Relaxed structures: Fd-3m Pd13Te3(100) on Im-3m W(100)

1 cell of Pd13Te3(100) on 8 of W(100), with [01-1] along [01-1]; the film is strained by −0.9% and −0.9% in the plane and +1.7% along its normal. The learned potential PET-MAD placed the film on the substrate, for up to three pairs of terminations. DFT then relaxed up to 6 Å on each side of the interface, with the rest of the substrate held and the rest of the film rigid, and the same atoms of each slab alone.

The interface (52 Pd, 12 Te and 64 W atoms), relaxed in r2SCAN+rVV10:
128
Lattice="6.3177 6.3177 0 -6.3177 6.3177 0 0 0 38.4" pbc="T T F"
W -1.573 1.579 7.334
W -4.732 4.738 7.334
W -1.573 4.738 7.334
W 1.586 4.738 7.334
W -4.732 7.897 7.334
W -1.573 7.897 7.334
W 1.586 7.897 7.334
W -1.573 11.055 7.334
W -3.156 3.159 8.729
W 0.002 3.159 8.729
W -6.315 6.318 8.729
W -3.156 6.318 8.729
W 0.002 6.318 8.729
W 3.161 6.318 8.729
W -3.156 9.477 8.729
W 0.002 9.477 8.729
W -1.579 1.579 10.38
W 1.58 1.579 10.38
W -4.738 4.738 10.38
W -1.579 4.738 10.38
W 1.58 4.738 10.38
W 4.739 4.738 10.38
W -1.579 7.897 10.38
W 1.58 7.897 10.38
W 0 0 11.924
W -3.159 3.159 11.924
W 0 3.159 11.924
W 3.159 3.159 11.924
W -3.159 6.318 11.924
W 0 6.318 11.924
W 3.159 6.318 11.924
W 0 9.476 11.924
W -1.579 1.579 13.521
W 1.579 1.58 13.521
W -4.739 4.739 13.521
W -1.58 4.738 13.526
W 1.58 4.738 13.521
W 4.738 4.739 13.528
W -1.58 7.898 13.521
W 1.579 7.897 13.508
W -0.001 0 15.079
W -3.153 3.165 15.09
W -0.006 3.165 15.091
W 3.159 3.16 15.079
W -3.153 6.312 15.09
W -0.006 6.312 15.09
W 3.162 6.315 15.086
W -0.004 9.481 15.086
W 1.579 7.898 16.628
W -1.577 1.588 16.69
W 1.579 1.58 16.675
W -4.731 4.742 16.689
W -1.58 4.739 16.715
W 1.571 4.735 16.689
W 4.738 4.739 16.703
W -1.582 7.889 16.689
W 0.002 0.004 18.136
W -3.161 9.472 18.136
W 0.006 3.154 18.198
W -3.166 6.327 18.196
W 3.075 6.403 18.227
W 0.082 9.396 18.227
W 0.072 6.387 18.252
W 3.088 9.406 18.253
Pd -1.581 4.741 19.606
Pd 4.736 4.74 19.643
Pd -1.451 1.556 19.742
Pd 1.607 4.609 19.74
Pd -4.762 4.869 19.738
Pd -1.706 7.921 19.741
Pd 1.578 1.582 19.792
Te 1.577 7.899 20.042
Pd -3.126 3.199 21.34
Pd -0.034 6.279 21.341
Pd 3.157 6.318 21.286
Pd 0.001 9.482 21.285
Pd -0.115 3.276 21.439
Pd -3.047 6.206 21.442
Te 6.303 6.302 21.471
Te -3.142 9.49 21.471
Pd 1.576 1.584 22.879
Te -1.58 4.739 23.011
Pd 1.715 4.75 23.045
Pd 4.721 7.768 23.038
Pd -1.559 8.03 23.04
Pd 1.444 11.044 23.047
Pd 1.578 7.899 23.123
Pd 4.737 4.741 23.165
Pd -3.031 3.29 24.519
Pd -0.127 6.188 24.518
Pd -0.007 3.168 24.622
Pd -3.152 6.313 24.618
Te 3.133 6.348 24.645
Te 0.025 9.452 24.646
Pd 0.125 0.139 24.776
Pd -3.284 9.339 24.777
Pd 4.739 4.74 26.11
Te 1.579 1.58 26.264
Pd 1.581 4.903 26.265
Pd -1.416 7.896 26.263
Pd 1.578 7.898 26.264
Pd 4.575 7.902 26.263
Pd 1.577 10.895 26.265
Pd -1.58 4.74 26.376
Pd 0.112 3.05 27.722
Pd -3.27 6.431 27.72
Te -3.126 3.192 27.867
Pd 3.173 3.172 27.857
Te -0.033 6.284 27.865
Pd 6.303 6.309 27.858
Pd 3.364 6.122 28.019
Pd -0.2 9.68 28.021
Pd 1.576 7.897 29.168
Pd 1.578 1.58 29.51
Pd -1.554 1.764 29.475
Pd 1.402 4.723 29.465
Pd -4.555 4.761 29.47
Pd -1.6 7.716 29.468
Pd -1.58 4.739 29.599
Te 4.735 4.737 29.719
Pd 3.182 3.183 30.947
Pd 3.094 6.389 30.908
Pd 0.07 9.411 30.908
Pd -0.021 12.602 30.946
Te 0.079 3.096 31.085
Te -3.233 6.396 31.088
Pd 0.281 6.601 31.117
Pd 2.877 9.194 31.114

The strained slab of Fd-3m Pd13Te3(100) alone (52 Pd and 12 Te atoms), relaxed in r2SCAN+rVV10:
64
Lattice="6.3177 6.3177 0 -6.3177 6.3177 0 0 0 25.6" pbc="T T F"
Pd -1.579 4.738 7.201
Te 1.583 7.9 7.153
Pd -1.435 1.613 7.302
Pd 1.555 4.584 7.302
Pd -4.716 4.892 7.303
Pd -4.737 7.895 7.288
Pd -1.729 7.87 7.304
Pd -1.581 11.052 7.405
Te 0.019 0.03 8.679
Pd 3.015 6.459 8.665
Pd 0.143 9.335 8.666
Te -3.185 9.448 8.684
Pd 0.034 6.348 8.764
Pd 3.123 9.451 8.769
Pd -0.12 3.281 8.943
Pd -3.038 6.195 8.943
Pd 1.578 1.578 10.278
Te -1.578 4.739 10.408
Pd 1.749 4.743 10.386
Pd 4.737 4.739 10.373
Pd 4.726 7.734 10.381
Pd -1.569 8.062 10.381
Pd 1.407 11.055 10.383
Pd 1.579 7.897 10.557
Pd -3.042 3.283 11.875
Pd -0.119 6.196 11.876
Pd -0.003 3.163 11.984
Pd -3.157 6.314 11.983
Te 3.169 6.308 12.004
Te -0.012 9.488 12.003
Pd 0.123 0.138 12.123
Pd -3.285 9.338 12.125
Pd 4.737 4.739 13.457
Te 1.577 1.579 13.612
Pd 1.58 4.902 13.613
Pd -1.417 7.895 13.611
Pd 1.576 7.897 13.612
Pd 4.574 7.901 13.611
Pd 1.575 10.894 13.613
Pd -1.581 4.739 13.724
Pd 0.111 3.049 15.07
Pd -3.272 6.429 15.068
Te -3.127 3.19 15.215
Pd 3.171 3.171 15.205
Te -0.035 6.283 15.213
Pd 6.302 6.308 15.206
Pd 3.362 6.121 15.367
Pd -0.202 9.678 15.369
Pd 1.575 7.896 16.515
Pd -1.556 1.763 16.823
Pd 1.4 4.722 16.812
Pd -4.557 4.76 16.817
Pd -1.602 7.715 16.816
Pd 1.577 1.579 16.858
Pd -1.582 4.737 16.946
Te 4.733 4.735 17.067
Pd 3.18 3.182 18.295
Pd 3.092 6.388 18.256
Pd 0.068 9.41 18.256
Pd -0.023 12.601 18.293
Te 0.078 3.095 18.432
Te -3.235 6.395 18.436
Pd 0.279 6.599 18.465
Pd 2.875 9.193 18.461

The interface (52 Pd, 12 Te and 64 W atoms), relaxed in r2SCAN+rVV10:
128
Lattice="6.3177 6.3177 0 -6.3177 6.3177 0 0 0 38.4" pbc="T T F"
W -1.573 1.579 6.861
W -4.732 4.738 6.861
W -1.573 4.738 6.861
W 1.586 4.738 6.861
W -4.732 7.897 6.861
W -1.573 7.897 6.861
W 1.586 7.897 6.861
W -1.573 11.055 6.861
W -3.156 3.159 8.256
W 0.002 3.159 8.256
W -6.315 6.318 8.256
W -3.156 6.318 8.256
W 0.002 6.318 8.256
W 3.161 6.318 8.256
W -3.156 9.477 8.256
W 0.002 9.477 8.256
W -1.579 1.579 9.907
W 1.58 1.579 9.907
W -4.738 4.738 9.907
W -1.579 4.738 9.907
W 1.58 4.738 9.907
W 4.739 4.738 9.907
W -1.579 7.897 9.907
W 1.58 7.897 9.907
W 0 0 11.45
W -3.159 3.159 11.45
W 0 3.159 11.45
W 3.159 3.159 11.45
W -3.159 6.318 11.45
W 0 6.318 11.45
W 3.159 6.318 11.45
W 0 9.476 11.45
W -4.738 7.896 13.038
W -1.581 4.74 13.052
W 1.58 4.739 13.052
W -1.576 7.898 13.059
W 1.578 7.898 13.053
W 4.737 7.896 13.052
W -1.576 11.053 13.061
W 1.579 11.053 13.059
W -3.156 3.159 14.618
W -0.001 3.159 14.624
W -3.153 6.312 14.601
W 0 6.314 14.618
W 3.159 6.317 14.594
W -3.153 9.477 14.614
W 0.007 9.47 14.605
W -0.001 12.629 14.613
W -4.716 4.722 16.238
W -1.588 4.745 16.238
W 1.57 4.75 16.222
W -4.735 7.892 16.152
W -1.562 7.876 16.237
W 1.596 7.879 16.2
W 4.725 7.907 16.219
W -1.577 11.053 16.238
W -3.085 3.094 17.74
W 0.06 6.239 17.741
W 3.218 6.262 17.745
W -3.238 6.406 17.681
W 0.017 9.461 17.667
W 0.006 0.271 17.767
W 2.884 3.144 17.77
W 0.177 2.981 17.976
Pd -1.602 4.756 19.063
Pd 1.547 7.924 19.111
Pd -1.533 7.93 19.223
Pd 1.553 11.016 19.215
Te -1.464 10.939 19.414
Pd -0.119 0.351 20.411
Pd 2.805 3.286 20.414
Pd 0.013 3.145 20.512
Pd 0.171 6.138 20.487
Pd 3.335 9.298 20.486
Pd 3.16 6.316 20.567
Te -3.321 6.48 20.668
Pd 1.375 8.097 21.944
Pd -1.767 4.92 21.974
Pd -1.602 8.029 22.049
Pd 1.456 11.069 22.047
Pd 1.572 1.59 22.166
Te 1.543 4.79 22.233
Te 4.694 7.927 22.229
Pd -1.469 10.949 22.179
Pd 3.058 6.42 23.574
Pd -3.103 3.215 23.713
Pd -0.108 3.265 23.732
Pd -0.071 6.269 23.71
Te 0.04 9.435 23.66
Pd -0.068 0.165 23.775
Pd 2.985 3.238 23.776
Pd -3.214 6.373 23.879
Pd -1.527 8.108 25.21
Pd 1.383 10.99 25.21
Te 1.506 1.651 25.341
Te -1.652 4.809 25.342
Pd 4.665 4.811 25.341
Pd 1.506 7.969 25.342
Pd 1.631 4.948 25.473
Pd 4.541 7.831 25.475
Pd -0.121 3.279 26.768
Pd -3.259 3.371 26.932
Pd -3.228 6.392 26.896
Pd -0.226 6.426 26.937
Pd 3.014 3.022 26.991
Te 3.125 6.348 26.972
Pd -6.169 6.449 26.994
Pd 0.023 9.462 27.057
Pd 4.674 4.803 28.32
Pd 1.517 4.861 28.524
Pd 1.702 7.776 28.511
Pd 4.627 7.952 28.53
Pd -1.647 4.796 28.616
Te -1.638 7.993 28.598
Te 1.512 11.107 28.61
Pd 1.01 2.156 28.886
Pd -3.48 6.65 29.868
Pd -3.043 9.547 30.093
Pd 0.026 9.457 30.092
Pd -0.061 12.515 30.086
Pd 3.369 6.105 30.186
Pd -0.177 6.528 30.173
Pd 2.959 9.623 30.197
Te -0.482 3.585 30.508
Pd 1.522 4.76 31.516
Pd 1.253 1.904 31.552
Te 1.809 7.638 31.582
Pd 4.715 7.901 31.566

The strained slab of Fd-3m Pd13Te3(100) alone (52 Pd and 12 Te atoms), relaxed in r2SCAN+rVV10:
64
Lattice="6.3177 6.3177 0 -6.3177 6.3177 0 0 0 25.6" pbc="T T F"
Te -4.691 7.832 6.544
Te -1.485 10.936 6.595
Pd -1.525 4.685 6.779
Pd -4.111 5.346 7.247
Pd -2.204 7.269 7.245
Pd 0.107 9.367 7.855
Pd 3.03 3.343 7.973
Pd 6.123 6.418 7.967
Pd 0.212 6.467 8.009
Pd 3.02 9.252 8.017
Pd 3.189 6.271 8.063
Pd 0.103 3.03 8.183
Pd -2.035 5.186 9.303
Pd -4.37 7.511 9.309
Te 1.481 4.851 9.528
Te 4.618 7.959 9.537
Pd -1.455 10.917 9.643
Pd -1.544 7.988 9.705
Pd 1.484 11.001 9.706
Pd 1.478 7.989 9.82
Pd -0.033 0.237 11.128
Pd 2.897 3.189 11.124
Pd 3.175 6.281 11.066
Pd -2.993 3.24 11.18
Pd -0.032 3.177 11.162
Pd -0.104 6.149 11.182
Te -0.044 9.507 11.215
Pd -3.192 6.339 11.394
Pd -1.494 8.062 12.673
Pd 1.416 10.945 12.672
Te 1.539 1.605 12.803
Te -1.619 4.764 12.804
Pd 4.698 4.766 12.804
Pd 1.539 7.923 12.805
Pd 1.664 4.903 12.935
Pd 4.574 7.785 12.937
Pd -0.088 3.233 14.23
Pd -3.226 3.325 14.395
Pd -3.195 6.347 14.358
Te 3.158 6.303 14.435
Pd -0.194 6.381 14.4
Pd -6.136 6.403 14.456
Pd -3.271 9.294 14.453
Pd 0.056 9.417 14.52
Pd 4.707 4.757 15.782
Pd 1.55 4.815 15.987
Pd 1.734 7.731 15.973
Pd 4.66 7.907 15.992
Pd -1.614 4.751 16.078
Te -1.605 7.947 16.061
Te 1.545 11.061 16.072
Pd 1.043 2.11 16.348
Pd -3.447 6.604 17.331
Pd -0.028 12.47 17.549
Pd 3.402 6.06 17.648
Pd -0.145 6.482 17.635
Pd 0.059 9.411 17.554
Pd -3.01 9.502 17.555
Pd 2.992 9.578 17.659
Te -0.449 3.539 17.971
Pd 1.286 1.858 19.015
Pd 1.555 4.714 18.978
Te 1.842 7.593 19.044
Pd 4.748 7.855 19.029

The interface (52 Pd, 12 Te and 64 W atoms), relaxed in r2SCAN+rVV10:
128
Lattice="6.3177 6.3177 0 -6.3177 6.3177 0 0 0 38.4" pbc="T T F"
W -1.573 1.579 6.815
W -4.732 4.738 6.815
W -1.573 4.738 6.815
W 1.586 4.738 6.815
W -4.732 7.897 6.815
W -1.573 7.897 6.815
W 1.586 7.897 6.815
W -1.573 11.055 6.815
W -3.156 3.159 8.21
W 0.002 3.159 8.21
W -6.315 6.318 8.21
W -3.156 6.318 8.21
W 0.002 6.318 8.21
W 3.161 6.318 8.21
W -3.156 9.477 8.21
W 0.002 9.477 8.21
W -1.579 1.579 9.86
W 1.58 1.579 9.86
W -4.738 4.738 9.86
W -1.579 4.738 9.86
W 1.58 4.738 9.86
W 4.739 4.738 9.86
W -1.579 7.897 9.86
W 1.58 7.897 9.86
W 0 0 11.404
W -3.159 3.159 11.404
W 0 3.159 11.404
W 3.159 3.159 11.404
W -3.159 6.318 11.404
W 0 6.318 11.404
W 3.159 6.318 11.404
W 0 9.476 11.404
W -1.577 1.581 12.99
W 1.579 1.58 12.987
W -1.578 4.737 13.016
W 1.582 4.739 13.002
W -1.578 7.893 12.986
W 1.577 7.899 12.993
W -1.578 11.054 13.001
W 1.577 11.055 13.003
W -3.159 3.18 14.559
W 0.002 3.178 14.575
W 3.163 3.172 14.579
W -3.159 6.297 14.565
W -0.001 6.306 14.566
W 3.164 6.303 14.559
W -0.004 9.484 14.584
W -0.009 12.625 14.577
W -1.577 1.617 16.105
W -4.729 7.862 16.088
W -1.589 7.894 16.107
W 1.58 7.894 16.104
W 1.593 4.74 16.2
W -1.565 11.049 16.211
W 1.566 11.056 16.21
W -1.588 4.73 16.257
W 3.226 6.436 17.615
W -0.117 0.234 17.741
W 0.21 2.953 17.722
W -3.177 6.513 17.708
W 0.014 6.528 17.697
W 3.049 9.359 17.677
W -0.019 9.204 17.78
W -3.218 9.275 17.753
Pd -1.558 10.922 19.029
Pd 1.433 11.116 18.966
Pd 1.661 4.918 19.128
Te -1.545 4.604 19.229
Pd 0.166 2.943 20.321
Pd -0.249 6.602 20.323
Te 3.478 6.928 20.254
Pd -3.303 9.198 20.327
Pd -0.037 0.257 20.387
Pd -3.243 6.458 20.425
Pd 0.022 9.334 20.53
Pd 2.951 9.548 20.545
Pd 4.364 4.966 21.768
Pd 1.481 4.761 21.972
Te -4.9 4.899 22.044
Pd 1.665 7.643 21.958
Pd -1.458 4.674 22.104
Te -1.696 7.98 22.142
Pd -1.602 1.728 22.237
Pd 1.461 1.688 22.264
Pd -3.185 6.288 23.527
Pd -0.042 9.531 23.619
Pd 2.876 9.568 23.641
Te -0.016 3.25 23.67
Pd 3.265 3.288 23.678
Pd 6.175 6.185 23.694
Pd -0.064 6.52 23.678
Pd 3.092 6.343 23.839
Pd -1.521 1.776 25.16
Pd 1.389 4.659 25.16
Pd 1.512 1.638 25.292
Pd -1.646 4.798 25.291
Te 4.672 4.796 25.292
Te 1.513 7.955 25.291
Pd -4.68 4.935 25.423
Pd -1.771 7.817 25.424
Pd -0.066 9.541 26.683
Te -3.221 6.377 26.853
Pd 0.163 6.416 26.925
Pd 3.075 6.383 26.856
Pd 3.048 9.336 26.933
Pd -0.09 3.172 27.02
Pd 3.162 3.431 26.962
Pd 5.991 6.333 26.996
Pd -1.728 4.927 28.331
Pd -4.68 7.809 28.323
Pd -4.732 4.861 28.402
Pd -1.672 7.874 28.364
Te 1.468 4.745 28.51
Te 4.58 7.97 28.607
Pd 1.073 8.37 28.805
Pd -1.181 10.575 28.933
Pd 3.243 6.094 29.83
Pd -0.079 3.182 30.027
Pd -0.044 6.15 30.015
Pd 0.012 0.104 30.098
Pd 2.911 3.189 30.062
Pd -3.04 3.457 30.114
Pd -3.072 6.471 30.251
Te 0.755 10.219 30.774
Pd -1.092 8.431 30.932
Pd 1.73 7.814 31.375
Pd 4.519 7.844 31.495
Te 1.526 1.615 31.609

The strained slab of Fd-3m Pd13Te3(100) alone (52 Pd and 12 Te atoms), relaxed in r2SCAN+rVV10:
64
Lattice="6.3177 6.3177 0 -6.3177 6.3177 0 0 0 25.92" pbc="T T F"
Te -1.586 4.782 6.65
Pd 1.39 10.953 6.792
Pd -1.388 10.892 6.932
Pd 2.089 5.243 7.314
Te 3.956 6.981 7.5
Pd 0.093 3.296 8.008
Pd 0.171 0.362 8.052
Pd -3.066 3.189 8.088
Pd -3.208 6.309 8.193
Pd -0.198 6.31 8.215
Pd -3.239 9.271 8.233
Pd 0.136 9.165 8.401
Pd 2.009 7.417 9.352
Pd 4.311 5.169 9.485
Te 1.412 11.123 9.575
Te -1.697 7.886 9.708
Pd -1.536 1.673 9.861
Pd -1.534 4.617 9.913
Pd 1.509 4.689 9.877
Pd 1.427 1.729 9.957
Pd -3.241 6.312 11.215
Pd 2.819 9.483 11.216
Pd 0.012 6.568 11.259
Pd -0.079 9.506 11.342
Pd -2.985 9.565 11.314
Pd -0.087 12.458 11.329
Te -0.051 3.224 11.4
Pd 3.113 6.346 11.562
Pd -1.511 1.754 12.829
Pd 1.399 4.637 12.828
Pd 1.523 1.615 12.961
Pd -1.636 4.776 12.96
Te 4.682 4.774 12.96
Te 1.523 7.933 12.959
Pd -4.67 4.913 13.091
Pd -1.761 7.795 13.093
Pd -0.056 9.519 14.352
Te -3.21 6.355 14.521
Pd 3.085 6.36 14.525
Pd 3.172 3.409 14.631
Pd 0.173 6.394 14.593
Pd 3.058 9.314 14.602
Pd -0.08 3.15 14.688
Pd 6.001 6.311 14.665
Pd -1.718 4.905 15.999
Pd -4.67 7.787 15.991
Pd -1.662 7.852 16.033
Pd -4.722 4.839 16.071
Te 1.479 4.723 16.178
Te 4.59 7.948 16.275
Pd 1.083 8.348 16.474
Pd -1.171 10.553 16.602
Pd 3.253 6.072 17.499
Pd -0.069 3.16 17.695
Pd 2.921 3.167 17.731
Pd -0.034 6.128 17.683
Pd 0.022 0.082 17.767
Pd -3.03 3.435 17.782
Pd -3.062 6.449 17.919
Te 0.765 10.197 18.442
Pd -1.081 8.409 18.601
Pd 1.74 7.792 19.043
Pd 4.529 7.822 19.164
Te 1.536 1.593 19.277
